Relaxed structures from a DFT study of randomly placed Sc vacancies in ScAl (Pm-3m); 6.1 per 100 lattice sites, or 12% of the Sc sites

They can include metastable forms, forms that only their symmetry keeps from distorting, and reference structures, such as a clean host or a free molecule. Many lattices were held, and may come from another functional. Learned potentials proposed many of the starting structures, and made any amorphous part.

A periodic cell (106 Al and 93 Sc atoms), relaxed in PBEsol with the lattice free:
199
Lattice="-0.026 -13.2454 6.6391 3.3085 -6.6123 -13.2703 16.6202 3.3431 3.3184" pbc="T T T"
Al 6.628 -6.755 -10.08
Al 3.25 -6.441 -10.117
Al 9.951 -6.677 -9.978
Al 3.512 -10.007 -9.772
Al 6.588 -9.991 -9.826
Al 13.221 -6.451 -9.836
Al 19.816 -3.164 -9.711
Sc 5.115 -4.916 -8.362
Sc 8.265 -4.823 -8.447
Sc 5.192 -11.991 -8.324
Sc 8.348 -11.728 -8.265
Sc 4.972 -8.101 -8.307
Sc 11.39 -4.883 -8.265
Sc 15.067 -4.839 -8.278
Sc 14.913 -8.281 -8.225
Sc 8.269 -8.175 -8.218
Sc 11.627 -8.101 -8.151
Sc 18.418 -5.089 -8.159
Al 6.555 -9.983 -6.779
Al 10.045 -9.964 -6.797
Al 16.833 -3.045 -6.84
Al 3.252 -13.177 -6.7
Al 13.117 -10.083 -6.686
Al 3.517 -10.009 -6.745
Al 3.337 -3.342 -6.724
Al 13.219 -3.243 -6.713
Al 13.371 -13.167 -6.571
Al 3.365 -6.522 -6.592
Al 13.345 -6.44 -6.59
Al 16.695 -10.005 -6.498
Al 19.831 -9.87 -6.547
Al 16.486 -6.571 -6.521
Al 6.895 -16.329 -6.392
Al 9.661 -13.599 -6.448
Al 6.846 -13.523 -6.367
Al 6.854 -6.326 -6.421
Al 9.719 -6.343 -6.409
Al 6.828 -3.327 -6.367
Al 2.94 -16.945 -6.299
Al 9.633 -3.427 -6.326
Sc 4.742 -14.996 -5.163
Sc 11.778 -14.896 -5.07
Sc 11.457 -11.686 -5.073
Sc 5.086 -8.184 -5.062
Sc 14.844 -1.512 -5.057
Sc 8.293 -18.375 -5.011
Sc 5.059 -11.688 -4.996
Sc 8.303 -11.475 -4.967
Sc 8.35 -8.428 -4.993
Sc 14.798 -8.403 -4.988
Sc 1.646 -4.936 -4.956
Sc 18.306 -4.886 -4.992
Sc 14.977 -4.688 -5.007
Sc 11.427 -1.533 -5.027
Sc 5.114 -18.178 -4.94
Sc 14.974 -14.971 -4.9
Sc 18.514 -11.773 -4.928
Sc 11.553 -8.233 -4.945
Sc 18.214 -8.146 -4.925
Sc 4.921 -4.843 -4.878
Sc 11.69 -4.823 -4.944
Sc 18.259 -1.676 -4.877
Sc 14.918 -11.608 -4.783
Al 9.69 -16.293 -3.663
Al 6.819 -16.279 -3.585
Al 9.712 -6.365 -3.559
Al 6.753 -13.492 -3.534
Al 6.845 -6.449 -3.506
Al 9.731 -3.362 -3.508
Al 6.891 -3.261 -3.516
Al 3.135 -16.715 -3.397
Al 9.838 -13.336 -3.397
Al 3.459 -9.883 -3.394
Al 16.674 -9.904 -3.393
Al 3.292 -6.68 -3.369
Al 13.388 -6.515 -3.419
Al 16.402 -6.527 -3.353
Al 13.197 -16.619 -3.251
Al 3.361 -13.216 -3.32
Al 6.541 -9.886 -3.306
Al 16.57 -3.235 -3.251
Al 16.802 -13.425 -3.195
Al 13.136 -2.991 -3.194
Al 16.885 -16.329 -3.067
Al 13.02 -13.08 -3.135
Al 12.997 -10.158 -3.137
Al 10.096 -10.093 -3.112
Al 3.207 -3.313 -3.141
Sc 1.709 -11.484 -1.752
Sc 11.565 -8.055 -1.782
Sc 11.542 -4.923 -1.772
Sc 4.976 -1.618 -1.788
Sc 11.4 -15.035 -1.697
Sc 5.041 -14.913 -1.666
Sc 14.817 -14.809 -1.694
Sc 8.09 -11.638 -1.706
Sc 14.839 -8.334 -1.711
Sc 4.974 -8.208 -1.675
Sc 8.319 -8.2 -1.656
Sc 18.251 -8.15 -1.686
Sc 18.286 -5.003 -1.75
Sc 8.421 -1.615 -1.675
Sc 15.07 -11.618 -1.648
Sc 18.254 -11.448 -1.645
Sc 1.672 -8.332 -1.562
Sc 1.726 -5.107 -1.563
Sc 5.084 -4.989 -1.643
Sc 14.78 -4.805 -1.604
Sc 15.01 -1.491 -1.644
Sc 1.551 -1.438 -1.647
Sc 8.317 -14.924 -1.531
Sc 4.981 -11.599 -1.538
Sc 8.288 -4.926 -1.534
Al 13.026 -13.088 -0.259
Al 10.109 -10.072 -0.28
Al 13.056 -10.078 -0.265
Al 12.998 -2.955 -0.261
Al 13.016 0.085 -0.258
Al 10.042 -13.032 -0.243
Al 10.19 0.139 -0.193
Al 16.789 -13.372 -0.108
Al 3.283 -3.236 -0.076
Al 10.079 -3.164 -0.067
Al 16.587 -9.826 0.017
Al 13.22 -6.6 0.048
Al 16.496 -6.569 -0.05
Al 16.651 -3.312 -0.012
Al 6.62 -3.233 -0.009
Al 6.584 -0.181 0.024
Al 10.064 -6.543 0.131
Al 3.312 -0.213 0.14
Al 6.763 -13.409 0.203
Al 3.134 -13.067 0.163
Al 6.557 -9.724 0.153
Al 6.454 -6.742 0.248
Al 3.575 -6.637 0.191
Al 16.709 0.006 0.166
Al 3.328 -9.916 0.256
Sc 14.818 -1.618 1.516
Sc 1.654 -15.016 1.644
Sc 14.832 -11.526 1.641
Sc 18.267 -11.504 1.64
Sc 1.677 -4.898 1.623
Sc 11.708 -4.704 1.607
Sc 14.916 1.756 1.633
Sc 4.838 -14.92 1.681
Sc 5.135 -11.658 1.683
Sc 11.595 -11.601 1.651
Sc 8.417 -11.528 1.653
Sc 11.646 -8.459 1.665
Sc 8.491 -8.31 1.73
Sc 14.892 -8.313 1.722
Sc 1.655 -8.08 1.75
Sc 8.185 -4.946 1.679
Sc 14.937 -4.919 1.653
Sc 8.387 -1.636 1.666
Sc 4.983 -1.915 1.765
Sc 11.56 -1.521 1.764
Sc 11.706 1.668 1.785
Al 3.685 -6.398 2.897
Al 3.107 -10.173 3.037
Al 6.429 -6.812 3.032
Al 6.807 -13.431 3.139
Al 16.584 -13.189 3.223
Al 3.067 -13.015 3.154
Al 13.173 -6.551 3.217
Al 10.12 -6.511 3.165
Al 16.628 0.008 3.221
Al 6.641 -9.756 3.255
Al 16.497 -3.221 3.324
Al 16.782 -9.731 3.444
Al 13.384 -3.211 3.385
Al 13.376 0.004 3.393
Al 16.775 -6.766 3.515
Al 9.83 -3.367 3.462
Al 6.733 -3.319 3.513
Al 13.048 -13.18 3.557
Al 10.142 -13.049 3.617
Al 13.028 -10.179 3.582
Al 10.053 -10.104 3.593
Sc 4.706 -8.314 4.729
Sc 4.907 -11.58 4.949
Sc 14.73 -8.297 4.917
Sc 8.085 -11.588 5.025
Sc 15.078 -11.561 5.042
Sc 11.511 -8.145 4.979
Sc 8.195 -5.42 4.95
Sc 14.993 -5.046 4.998
Sc 11.668 -4.894 4.992
Sc 14.974 -1.562 5.09
Sc 1.677 -11.388 5.24
Al 13.029 -10.12 6.42
Al 16.878 -9.62 6.373
Al 16.823 -6.816 6.395
Al 10.109 -10.115 6.451
Al 6.435 -9.715 6.704
Al 13.22 -6.549 6.712
Sc 14.976 -8.357 8.072
Sc 8.241 -11.547 8.216

A periodic cell (106 Al and 93 Sc atoms), relaxed in PBEsol with the lattice free:
199
Lattice="-3.3034 6.6117 -13.3361 3.2716 -13.2536 -6.6752 -16.4659 -3.3283 -0.0242" pbc="T T T"
Sc -14.704 -8.348 -18.621
Sc -8.361 -8.174 -18.58
Sc -11.508 -8.327 -18.4
Sc -5.168 -8.337 -18.344
Sc -5.142 -5.043 -18.257
Sc -8.275 -4.954 -18.226
Sc -1.765 -4.885 -18.239
Al -9.647 -10.06 -16.832
Al -3.36 -6.757 -16.777
Al -16.369 -3.276 -16.708
Al -3.661 -3.033 -16.691
Al -16.201 -6.914 -16.582
Al -13.35 -6.928 -16.555
Al -6.417 -3.064 -16.559
Al -13.404 -9.804 -16.544
Al -16.22 -9.707 -16.529
Al -9.68 -6.851 -16.508
Al -6.914 -6.917 -16.492
Al -12.994 -3.231 -16.541
Al -10.164 -3.125 -16.448
Sc -4.974 -8.472 -15.197
Sc -1.536 -1.76 -15.152
Sc -5.26 1.756 -15.166
Sc -11.437 -8.465 -15.073
Sc -1.553 -8.252 -15.082
Sc -5.071 -5.138 -15.14
Sc -1.863 -4.955 -15.106
Sc -14.736 -4.927 -15.084
Sc -8.239 -4.781 -15.067
Sc -18.162 -1.72 -15.064
Sc -14.803 -11.783 -15.039
Sc -11.51 -11.62 -15.036
Sc -11.528 -5.244 -15.02
Sc -14.728 -1.639 -14.972
Sc -8.349 -1.375 -15.046
Al -16.256 -6.896 -13.675
Al -6.417 -3.052 -13.666
Al -3.588 -3.104 -13.728
Al -3.532 -0.227 -13.724
Al -13.337 -6.983 -13.572
Al -9.624 -6.948 -13.579
Al -6.762 -6.92 -13.571
Al 0.181 -6.454 -13.583
Al -10.079 -3.204 -13.575
Al -16.219 3.058 -13.564
Al -13.31 -9.807 -13.471
Al -6.767 -9.781 -13.487
Al -3.437 -6.783 -13.469
Al -13.017 -3.329 -13.478
Al -6.35 -0.236 -13.538
Al -16.356 0.135 -13.533
Al -3.433 3.325 -13.468
Al -3.343 -9.876 -13.406
Al -9.721 -9.834 -13.395
Al -16.432 -3.367 -13.439
Al -13.012 0.198 -13.368
Al -0.09 -9.922 -13.286
Al -13.142 2.963 -13.346
Al -10.132 0.07 -13.209
Al -6.443 3.451 -13.188
Al -10.131 3.044 -13.058
Sc -11.488 -5.263 -11.903
Sc -8.22 -5.002 -11.941
Sc -4.982 -4.931 -11.931
Sc -1.697 -4.942 -11.939
Sc -1.709 -1.738 -11.899
Sc -8.077 1.575 -11.942
Sc -1.677 1.632 -11.894
Sc -14.831 -5.136 -11.801
Sc -8.254 -1.696 -11.811
Sc -14.756 -1.648 -11.796
Sc -4.863 1.511 -11.812
Sc -8.147 -11.579 -11.729
Sc -4.988 -11.617 -11.737
Sc -14.809 -11.528 -11.737
Sc -11.478 -11.513 -11.658
Sc -1.762 -8.207 -11.686
Sc -11.549 -1.807 -11.673
Sc -18.13 1.684 -11.747
Sc -1.809 -11.443 -11.583
Sc -5.048 -8.361 -11.571
Sc -14.848 -8.29 -11.594
Sc -4.889 -1.713 -11.602
Sc -4.72 5.066 -11.576
Sc -8.268 -8.33 -11.465
Sc -14.968 1.647 -11.539
Al -12.967 0.194 -10.308
Al -9.98 0.159 -10.3
Al -13.175 -3.508 -10.167
Al -10.155 3.154 -10.204
Al -6.471 3.238 -10.156
Al -0.106 -9.824 -10.065
Al -9.828 -3.489 -10.097
Al -16.56 -3.365 -10.137
Al -6.612 -3.448 -10.088
Al -16.583 -0.177 -10.072
Al -6.605 0.015 -10.085
Al -13.164 -9.868 -10.014
Al -13.118 -6.709 -10.008
Al -0.153 -6.552 -10.017
Al -9.803 -6.473 -9.951
Al -6.548 -6.395 -10.001
Al -3.374 -6.435 -10.032
Al -3.212 -3.441 -10.016
Al -0.183 -3.331 -9.984
Al -3.181 0.004 -10.043
Al -3.252 3.137 -10.025
Al -13.339 -13.335 -9.934
Al -9.692 -10.168 -9.784
Al -9.609 -12.982 -9.749
Al -6.614 -12.948 -9.707
Al -6.532 -10.213 -9.703
Al -3.517 -10.228 -9.671
Sc -11.526 -1.657 -8.543
Sc -14.727 -1.641 -8.544
Sc -11.32 -14.881 -8.359
Sc -11.697 -11.624 -8.354
Sc -11.379 -8.329 -8.369
Sc -1.788 -8.308 -8.418
Sc -8.123 -8.22 -8.361
Sc -14.868 -4.962 -8.356
Sc -8.188 -1.662 -8.383
Sc -4.954 -1.69 -8.444
Sc -8.311 1.626 -8.401
Sc 1.162 -11.556 -8.32
Sc -14.906 -8.331 -8.317
Sc -4.967 -8.197 -8.27
Sc -11.584 -4.953 -8.333
Sc -11.525 1.556 -8.314
Sc -4.97 1.557 -8.273
Sc 1.463 -8.227 -8.218
Sc -8.145 -4.817 -8.167
Sc -1.728 -1.639 -8.18
Sc -1.697 1.532 -8.177
Sc -1.705 -4.969 -8.099
Sc -4.908 -4.873 -8.106
Al -3.43 -12.944 -6.954
Al -9.625 -13.007 -6.877
Al -6.549 -12.91 -6.942
Al -9.665 -10.225 -6.9
Al -6.614 -10.208 -6.908
Al -13.277 -13.391 -6.783
Al 3.145 -13.043 -6.803
Al -3.324 -10.069 -6.788
Al -13.217 -6.709 -6.682
Al -9.824 -6.557 -6.717
Al -13.172 -3.169 -6.665
Al -9.977 -3.173 -6.674
Al -9.937 -0.154 -6.689
Al -13.161 -9.888 -6.635
Al 0.063 -3.252 -6.552
Al -16.279 -3.163 -6.593
Al -16.368 -0.153 -6.591
Al -13.138 -0.126 -6.635
Al -0.12 -13.299 -6.52
Al -6.606 -6.584 -6.509
Al -6.484 -0.197 -6.463
Al -0.331 -9.751 -6.422
Al -3.177 -6.812 -6.391
Al -3.624 -0.208 -6.375
Al -0.275 -6.826 -6.344
Al -3.553 -3.059 -6.318
Al -6.387 -3.043 -6.346
Sc -8.325 -8.424 -5.208
Sc -11.526 -5.004 -5.092
Sc -11.421 -11.663 -5.034
Sc -5.041 -8.453 -4.965
Sc -11.416 -8.27 -4.995
Sc -1.514 -1.511 -4.961
Sc -14.887 -8.333 -4.939
Sc 1.743 -8.326 -4.905
Sc -14.717 -4.887 -4.884
Sc -8.247 -4.817 -4.948
Sc -1.741 -4.818 -4.897
Sc -1.809 1.598 -4.95
Sc -8.137 -11.673 -4.847
Sc -11.522 -1.661 -4.754
Sc -8.435 -1.618 -4.827
Sc -4.896 -5.173 -4.674
Sc -14.665 -1.607 -4.749
Al -6.345 -2.998 -3.582
Al -6.875 -6.858 -3.451
Al -3.556 -2.978 -3.517
Al -3.712 -0.184 -3.459
Al -2.964 -6.996 -3.432
Al -0.23 -6.818 -3.309
Al -0.007 -3.254 -3.27
Al -9.775 -6.58 -3.234
Al -13.042 -6.525 -3.191
Al -16.516 -3.102 -3.194
Al -6.56 0.055 -3.215
Al -10.072 -3.615 -3.081
Al -12.888 -3.567 -3.048
Sc -7.887 -4.886 -1.851
Sc -8.259 -1.735 -1.674
Sc -1.788 -1.543 -1.749
Sc -14.928 -4.916 -1.649
Sc -11.352 -1.634 -1.569
Sc -5.077 -1.79 -1.421

A periodic cell (106 Al and 93 Sc atoms), relaxed in PBEsol with the lattice free:
199
Lattice="-0.0109 -6.6151 13.3259 -9.8897 9.9298 6.6748 -13.177 -9.9293 -3.3239" pbc="T T T"
Sc -11.748 -8.292 -1.572
Al -9.635 -6.855 -0.213
Al -9.625 -3.073 -0.19
Al -6.538 -3.085 -0.248
Al -13.475 -6.615 -0.001
Al -16.442 -6.89 0.143
Al -13.559 -10.002 0.23
Sc -1.749 -1.59 1.449
Sc -8.225 -4.964 1.501
Sc -4.955 -4.899 1.466
Sc -4.861 1.505 1.541
Sc -1.731 1.485 1.549
Sc -11.485 -8.302 1.56
Sc -11.563 -5.032 1.587
Sc -11.511 -1.812 1.572
Sc -14.986 -4.974 1.719
Sc -18.044 -4.944 1.688
Sc -14.89 -1.658 1.661
Sc -4.947 -1.706 1.74
Sc -8.083 -1.616 1.778
Al -13.497 -9.966 2.989
Al -16.5 -7.045 2.97
Al -13.412 -6.852 3.025
Al -6.525 -6.549 3.31
Al -13.29 -3.33 3.346
Al -13.147 -0.059 3.285
Al -19.88 0.247 3.306
Al -9.843 -9.962 3.389
Al -9.823 -6.578 3.351
Al -19.801 -3.363 3.351
Al -9.791 -3.389 3.373
Al -6.539 -3.401 3.399
Al -16.488 -3.3 3.429
Al -9.876 -0.165 3.381
Al -16.592 0.236 3.465
Al -6.356 3.017 3.507
Al -3.29 -0.008 3.56
Al -6.304 0.085 3.576
Al -3.159 -2.918 3.665
Sc -11.671 -8.308 4.798
Sc -18.124 -5.174 4.941
Sc -14.89 -5.185 4.907
Sc -11.636 -5.048 4.92
Sc -4.784 -4.954 4.877
Sc -18.192 -1.647 4.909
Sc -8.354 1.619 4.935
Sc -11.502 1.704 4.928
Sc -14.621 1.892 4.875
Sc -8.212 4.834 4.948
Sc -11.697 -11.584 4.964
Sc -14.873 -11.534 5.045
Sc -14.88 -8.36 4.958
Sc -11.566 -1.725 4.973
Sc -21.488 -1.539 5.041
Sc -14.907 -1.532 5.014
Sc -8.139 -8.222 5.071
Sc -8.02 -1.714 5.073
Sc -8.135 -5.02 5.16
Sc -11.601 4.973 5.156
Al -3.269 0.007 6.332
Al -6.256 0.152 6.323
Al -16.662 0.325 6.333
Al -13.476 6.799 6.284
Al -0.217 -3.011 6.353
Al -19.571 0.247 6.418
Al -6.425 3.079 6.421
Al -16.508 -3.37 6.518
Al -16.584 3.138 6.494
Al -10.025 -6.725 6.612
Al -13.272 -3.371 6.561
Al -19.717 -3.307 6.622
Al -9.907 -3.325 6.631
Al -3.329 -3.242 6.618
Al -9.886 -0.096 6.6
Al -13.183 0.061 6.604
Al -13.127 -9.849 6.745
Al -10.023 -9.836 6.652
Al -13.204 -6.736 6.713
Al -9.847 6.598 6.668
Al -16.488 -9.85 6.778
Al -16.455 -6.719 6.769
Al -6.295 -3.48 6.816
Al -13.122 3.267 6.792
Al -9.928 3.334 6.765
Al -12.938 -13.351 6.93
Al -6.256 -6.364 6.946
Sc -14.851 -11.654 8.191
Sc -8.151 -8.194 8.243
Sc -8.083 -1.652 8.226
Sc -14.901 -1.625 8.236
Sc -21.317 -1.471 8.205
Sc -18.025 -1.534 8.191
Sc -8.129 1.596 8.211
Sc -11.528 -4.998 8.343
Sc -14.863 -4.918 8.319
Sc -11.61 -1.672 8.274
Sc -4.922 -1.463 8.256
Sc -11.469 1.546 8.339
Sc -14.953 1.594 8.255
Sc -4.892 1.63 8.324
Sc -4.922 -8.408 8.415
Sc -8.343 -5.038 8.377
Sc -18.135 -4.934 8.351
Sc -1.463 -4.821 8.366
Sc -8.23 4.935 8.387
Sc -11.645 5.14 8.424
Sc -18.061 -8.298 8.522
Sc -14.799 -8.323 8.534
Sc -11.552 -8.271 8.549
Sc -18.087 1.613 8.472
Sc -11.485 -11.436 8.586
Al -3.533 -3.459 9.76
Al -6.434 -3.387 9.785
Al -3.513 -6.388 9.851
Al -19.76 -3.152 9.889
Al -9.891 -3.209 9.941
Al -9.816 -0.062 9.943
Al -13.203 3.193 9.871
Al -13.274 -13.175 10.038
Al -19.853 -6.635 9.99
Al -13.174 -3.293 9.982
Al -13.265 0.031 9.971
Al -9.889 3.208 9.976
Al -9.874 -13.49 10.084
Al -6.512 -6.65 10.091
Al -16.455 -6.47 10.095
Al -13.22 -6.474 10.092
Al -16.491 -3.209 10.062
Al -16.417 -0.083 10.147
Al -6.592 0.057 10.091
Al -6.64 3.182 10.127
Al -16.352 -10.155 10.223
Al -10.121 6.896 10.158
Al -13.452 -10.22 10.282
Al -9.651 -9.609 10.272
Al -6.72 -9.53 10.343
Al -9.74 -6.785 10.254
Sc -21.45 -4.828 11.491
Sc -8.131 -11.552 11.629
Sc -8.344 5.063 11.624
Sc -11.374 -11.605 11.741
Sc -11.745 -8.332 11.699
Sc -18.119 -8.219 11.724
Sc -14.881 -8.194 11.681
Sc -18.239 -4.889 11.708
Sc -1.831 -4.91 11.67
Sc -8.2 -4.838 11.683
Sc -8.257 -1.67 11.743
Sc -4.911 -1.693 11.679
Sc -11.529 -1.579 11.651
Sc -11.587 4.849 11.683
Sc -11.449 -4.898 11.761
Sc -14.771 -4.792 11.784
Sc -5.021 -4.834 11.752
Sc -18.245 -1.685 11.775
Sc -14.677 -1.645 11.794
Sc -8.375 1.539 11.814
Sc -11.607 1.565 11.806
Sc -14.771 1.692 11.84
Al -3.582 -6.906 12.937
Al -6.604 -6.888 13.016
Al -9.686 -6.849 13.135
Al -13.431 -10.156 13.193
Al -16.404 -9.994 13.229
Al -16.432 -6.506 13.32
Al -13.237 -6.588 13.377
Al -19.997 -6.447 13.432
Al -16.493 -3.189 13.392
Al -6.586 -3.247 13.44
Al -16.473 -0.114 13.355
Al -6.554 -0.035 13.439
Al -9.98 3.232 13.428
Al -20.034 -3.344 13.523
Al -3.16 -3.121 13.486
Al -12.953 -3.067 13.649
Al -10.023 -3.106 13.58
Al -13.208 3.403 13.624
Al -12.974 -0.174 13.706
Al -10.135 -0.125 13.68
Sc -18.151 -4.935 14.883
Sc -18.134 -8.152 15.023
Sc -11.415 -5.153 14.96
Sc -8.211 -5.005 15.016
Sc -14.793 -4.841 15.074
Sc -18.228 -1.602 15.142
Sc -8.142 -1.641 15.115
Sc -8.362 1.652 15.115
Sc -4.939 -1.765 15.154
Sc -15.052 -1.66 15.375
Al -22.929 -6.483 16.418
Al -12.885 -3.086 16.443
Al -10.08 -3.13 16.478
Al -10.127 -0.208 16.481
Al -12.995 -0.162 16.578
Al -6.522 0.027 16.692
Al -9.661 3.596 16.828
Al -16.744 -3.552 16.852
Sc -11.459 1.727 18.073
Sc -8.26 1.54 18.276
